Relaxed structures: Ag2ZnGeTe4

In Ag2ZnGeTe4, one Ge atom in 4 was replaced by Si, V or Ga. All runs used one cell of 32 atoms, in which the atoms and the lattice relaxed.

Ag2ZnGeTe4 (I-4), relaxed in r2SCAN+rVV10:
{"group": "I-4", "cell": {"a": 6.324, "c": 11.992}, "sites": [["Ag", "2a", 0, 0, 0], ["Ag", "2d", 0, 0.5, 0.75], ["Ge", "2c", 0, 0.5, 0.25], ["Te", "8g", 0.2304, 0.2535, 0.3759], ["Zn", "2b", 0, 0, 0.5]]}

Ag2ZnGeTe4 (I-4), relaxed in HSE06:
{"group": "I-4", "cell": {"a": 6.373, "c": 12.129}, "sites": [["Ag", "2a", 0, 0, 0], ["Ag", "2d", 0, 0.5, 0.75], ["Ge", "2c", 0, 0.5, 0.25], ["Te", "8g", 0.2281, 0.256, 0.3748], ["Zn", "2b", 0, 0, 0.5]]}

Si substituting for Ge in Ag2ZnGeTe4 (I-4), 1 in 4, relaxed in r2SCAN:
{"group": "I-4", "cell": {"a": 8.988, "c": 24.065}, "sites": [["Ag", "4e", 0, 0, 0.2496], ["Ag", "4f", 0, 0.5, 0.0014], ["Ag", "8g", 0.248, 0.7495, 0.6257], ["Ge", "2a", 0, 0, 0], ["Ge", "2b", 0, 0, 0.5], ["Ge", "2c", 0, 0.5, 0.25], ["Si", "2d", 0, 0.5, 0.75], ["Te", "8g", 0.0075, 0.7612, 0.9374], ["Te", "8g", 0.0079, 0.2623, 0.187], ["Te", "8g", 0.0088, 0.7635, 0.4363], ["Te", "8g", 0.0089, 0.2682, 0.6893], ["Zn", "8g", 0.2481, 0.749, 0.8746]]}

Si substituting for Ge in Ag2ZnGeTe4 (I-4), 1 in 4, relaxed in PBEsol:
{"group": "I-4", "cell": {"a": 8.855, "c": 24.024}, "sites": [["Ag", "4e", 0, 0, 0.2496], ["Ag", "4f", 0, 0.5, 0.0014], ["Ag", "8g", 0.2478, 0.7494, 0.6257], ["Ge", "2a", 0, 0, 0], ["Ge", "2b", 0, 0, 0.5], ["Ge", "2c", 0, 0.5, 0.25], ["Si", "2d", 0, 0.5, 0.75], ["Te", "8g", 0.0058, 0.7575, 0.9372], ["Te", "8g", 0.0063, 0.2588, 0.1867], ["Te", "8g", 0.0071, 0.76, 0.4359], ["Te", "8g", 0.0075, 0.2646, 0.6891], ["Zn", "8g", 0.2481, 0.7491, 0.8746]]}

Si substituting for Ge in Ag2ZnGeTe4 (I-4), 1 in 4, relaxed in r2SCAN+rVV10:
{"group": "I-4", "cell": {"a": 8.935, "c": 23.901}, "sites": [["Ag", "4e", 0, 0, 0.2498], ["Ag", "4f", 0, 0.5, 0.0014], ["Ag", "8g", 0.248, 0.7494, 0.6257], ["Ge", "2a", 0, 0, 0], ["Ge", "2b", 0, 0, 0.5], ["Ge", "2c", 0, 0.5, 0.25], ["Si", "2d", 0, 0.5, 0.75], ["Te", "8g", 0.0073, 0.7605, 0.9374], ["Te", "8g", 0.0077, 0.2616, 0.187], ["Te", "8g", 0.0085, 0.7629, 0.4361], ["Te", "8g", 0.0088, 0.2674, 0.6892], ["Zn", "8g", 0.2481, 0.7491, 0.8746]]}

Si substituting for Ge in Ag2ZnGeTe4 (I-4), 1 in 4, relaxed in HSE06:
{"group": "I-4", "cell": {"a": 9.004, "c": 24.177}, "sites": [["Ag", "4e", 0, 0, 0.2495], ["Ag", "4f", 0, 0.5, 0.0012], ["Ag", "8g", 0.2479, 0.7497, 0.6257], ["Ge", "2a", 0, 0, 0], ["Ge", "2b", 0, 0, 0.5], ["Ge", "2c", 0, 0.5, 0.25], ["Si", "2d", 0, 0.5, 0.75], ["Te", "8g", 0.0072, 0.763, 0.9378], ["Te", "8g", 0.0077, 0.2641, 0.1875], ["Te", "8g", 0.0085, 0.765, 0.4368], ["Te", "8g", 0.0085, 0.2697, 0.6897], ["Zn", "8g", 0.2482, 0.7489, 0.8746]]}

V substituting for Ge in Ag2ZnGeTe4 (I-4), 1 in 4, spin-polarized, relaxed in r2SCAN:
{"group": "I-4", "cell": {"a": 8.963, "c": 24.252}, "sites": [["Ag", "4e", 0, 0, 0.2506], ["Ag", "4f", 0, 0.5, 0.5028], ["Ag", "8g", 0.2452, 0.7504, 0.6261], ["Ge", "2a", 0, 0, 0], ["Ge", "2b", 0, 0, 0.5], ["Ge", "2c", 0, 0.5, 0.25], ["Te", "8g", 0.0044, 0.7594, 0.4384], ["Te", "8g", 0.0069, 0.2618, 0.1873], ["Te", "8g", 0.0096, 0.7634, 0.936], ["Te", "8g", 0.0139, 0.2643, 0.6882], ["V", "2d", 0, 0.5, 0.75], ["Zn", "8g", 0.2437, 0.7495, 0.3756]]}

V substituting for Ge in Ag2ZnGeTe4 (I-4), 1 in 4, spin-polarized, relaxed in PBEsol:
{"group": "I-4", "cell": {"a": 8.834, "c": 24.135}, "sites": [["Ag", "4e", 0, 0, 0.2505], ["Ag", "4f", 0, 0.5, 0.5021], ["Ag", "8g", 0.2452, 0.7508, 0.6266], ["Ge", "2a", 0, 0, 0], ["Ge", "2b", 0, 0, 0.5], ["Ge", "2c", 0, 0.5, 0.25], ["Te", "8g", 0.0033, 0.7565, 0.4375], ["Te", "8g", 0.0057, 0.258, 0.187], ["Te", "8g", 0.007, 0.759, 0.9357], ["Te", "8g", 0.0121, 0.2641, 0.6892], ["V", "2d", 0, 0.5, 0.75], ["Zn", "8g", 0.2452, 0.7497, 0.3756]]}

V substituting for Ge in Ag2ZnGeTe4 (I-4), 1 in 4, spin-polarized, relaxed in r2SCAN+rVV10:
{"group": "I-4", "cell": {"a": 8.908, "c": 24.092}, "sites": [["Ag", "4e", 0, 0, 0.2505], ["Ag", "4f", 0, 0.5, 0.5033], ["Ag", "8g", 0.2444, 0.7502, 0.6264], ["Ge", "2a", 0, 0, 0], ["Ge", "2b", 0, 0, 0.5], ["Ge", "2c", 0, 0.5, 0.25], ["Te", "8g", 0.0034, 0.7584, 0.4384], ["Te", "8g", 0.0065, 0.2611, 0.1872], ["Te", "8g", 0.0095, 0.763, 0.9357], ["Te", "8g", 0.0146, 0.2636, 0.6882], ["V", "2d", 0, 0.5, 0.75], ["Zn", "8g", 0.2429, 0.7488, 0.3758]]}

Ga substituting for Ge in Ag2ZnGeTe4 (I-4), 1 in 4, relaxed in r2SCAN:
{"group": "I-4", "cell": {"a": 8.936, "c": 24.392}, "sites": [["Ag", "4e", 0, 0, 0.2508], ["Ag", "4f", 0, 0.5, 0.5027], ["Ag", "8g", 0.2471, 0.2482, 0.3749], ["Ga", "2d", 0, 0.5, 0.75], ["Ge", "2a", 0, 0, 0], ["Ge", "2b", 0, 0, 0.5], ["Ge", "2c", 0, 0.5, 0.25], ["Te", "8g", 0.0076, 0.2612, 0.1871], ["Te", "8g", 0.0079, 0.2607, 0.6873], ["Te", "8g", 0.008, 0.7632, 0.9358], ["Te", "8g", 0.0084, 0.7586, 0.4386], ["Zn", "8g", 0.2467, 0.2469, 0.6258]]}

Ga substituting for Ge in Ag2ZnGeTe4 (I-4), 1 in 4, relaxed in PBEsol:
{"group": "I-4", "cell": {"a": 8.8, "c": 24.379}, "sites": [["Ag", "4e", 0, 0, 0.2504], ["Ag", "4f", 0, 0.5, 0.5027], ["Ag", "8g", 0.2465, 0.2485, 0.375], ["Ga", "2d", 0, 0.5, 0.75], ["Ge", "2a", 0, 0, 0], ["Ge", "2b", 0, 0, 0.5], ["Ge", "2c", 0, 0.5, 0.25], ["Te", "8g", 0.006, 0.2575, 0.1868], ["Te", "8g", 0.0061, 0.7597, 0.9355], ["Te", "8g", 0.0063, 0.2577, 0.6872], ["Te", "8g", 0.0073, 0.7549, 0.4383], ["Zn", "8g", 0.2469, 0.2472, 0.6257]]}

Ga substituting for Ge in Ag2ZnGeTe4 (I-4), 1 in 4, relaxed in r2SCAN+rVV10:
{"group": "I-4", "cell": {"a": 8.881, "c": 24.238}, "sites": [["Ag", "4e", 0, 0, 0.2506], ["Ag", "4f", 0, 0.5, 0.5031], ["Ag", "8g", 0.2466, 0.2482, 0.375], ["Ga", "2d", 0, 0.5, 0.75], ["Ge", "2a", 0, 0, 0], ["Ge", "2b", 0, 0, 0.5], ["Ge", "2c", 0, 0.5, 0.25], ["Te", "8g", 0.0073, 0.2606, 0.187], ["Te", "8g", 0.0077, 0.2601, 0.6873], ["Te", "8g", 0.0078, 0.7628, 0.9356], ["Te", "8g", 0.0084, 0.7576, 0.4387], ["Zn", "8g", 0.2467, 0.7531, 0.3741]]}

Ga substituting for Ge in Ag2ZnGeTe4 (I-4), 1 in 4, relaxed in HSE06:
{"group": "I-4", "cell": {"a": 8.99, "c": 24.292}, "sites": [["Ag", "4e", 0, 0, 0.2514], ["Ag", "4f", 0, 0.5, 0.5027], ["Ag", "8g", 0.2473, 0.2487, 0.3749], ["Ga", "2d", 0, 0.5, 0.75], ["Ge", "2a", 0, 0, 0], ["Ge", "2b", 0, 0, 0.5], ["Ge", "2c", 0, 0.5, 0.25], ["Te", "8g", 0.0074, 0.2617, 0.6874], ["Te", "8g", 0.0075, 0.2629, 0.1876], ["Te", "8g", 0.0077, 0.7605, 0.439], ["Te", "8g", 0.0078, 0.765, 0.9363], ["Zn", "8g", 0.2464, 0.2467, 0.6259]]}
